Relaxed crystal structures

BHS (R3m), relaxed in vdW-DF3-opt2:
{"group": "R3m", "cell": {"a": 3.046, "c": 14.043}, "sites": [["B", "3a", 0, 0, 0], ["H", "3a", 0, 0, 0.0854], ["S", "3a", 0, 0, 0.6088]]}

LiBC (R3m), relaxed in r2SCAN:
{"group": "R3m", "cell": {"a": 2.75, "c": 10.976}, "sites": [["C", "3a", 0, 0, 0], ["Li", "3a", 0, 0, 0.1936], ["B", "3a", 0, 0, 0.6721]]}

LiBC (R3m), relaxed in vdW-DF3-opt2:
{"group": "R3m", "cell": {"a": 2.752, "c": 10.881}, "sites": [["C", "3a", 0, 0, 0], ["Li", "3a", 0, 0, 0.1936], ["B", "3a", 0, 0, 0.6725]]}

LiBeN (R3m), relaxed in vdW-DF3-opt2:
{"group": "R3m", "cell": {"a": 2.885, "c": 10.123}, "sites": [["N", "3a", 0, 0, 0], ["Li", "3a", 0, 0, 0.205], ["Be", "3a", 0, 0, 0.6834]]}

MgBeC (R3m), relaxed in vdW-DF3-opt2:
{"group": "R3m", "cell": {"a": 3.221, "c": 10.489}, "sites": [["C", "3a", 0, 0, 0], ["Mg", "3a", 0, 0, 0.2112], ["Be", "3a", 0, 0, 0.6893]]}

LiBC (R3m), relaxed in vdW-DF3-opt2:
{"group": "R3m", "cell": {"a": 2.745, "c": 11.191}, "sites": [["B", "3a", 0, 0, 0], ["Li", "3a", 0, 0, 0.1935], ["C", "3a", 0, 0, 0.6663]]}

CaNH (R3m), relaxed in vdW-DF3-opt2:
{"group": "R3m", "cell": {"a": 3.76, "c": 8.141}, "sites": [["N", "3a", 0, 0, 0], ["H", "3a", 0, 0, 0.1275], ["Ca", "3a", 0, 0, 0.5149]]}

NaBeN (R3m), relaxed in vdW-DF3-opt2:
{"group": "R3m", "cell": {"a": 2.955, "c": 12.682}, "sites": [["N", "3a", 0, 0, 0], ["Na", "3a", 0, 0, 0.1888], ["Be", "3a", 0, 0, 0.6746]]}

LiBeN (P4/nmm), relaxed in vdW-DF3-opt2:
{"group": "P4/nmm", "origin": 2, "cell": {"a": 3.062, "c": 4.535}, "sites": [["Li", "2a", 0.75, 0.25, 0], ["Be", "2b", 0.75, 0.25, 0.5], ["N", "2c", 0.25, 0.25, 0.2991]]}

LiBeN (P21/c), relaxed in vdW-DF3-opt2:
{"group": "P2_1/c", "cell": {"a": 3.803, "b": 5.739, "c": 5.251, "beta": 118.69}, "sites": [["Li", "4e", 0.181, 0.0894, 0.4096], ["Be", "4e", 0.4274, 0.6345, 0.5936], ["N", "4e", 0.4404, 0.635, 0.2779]]}
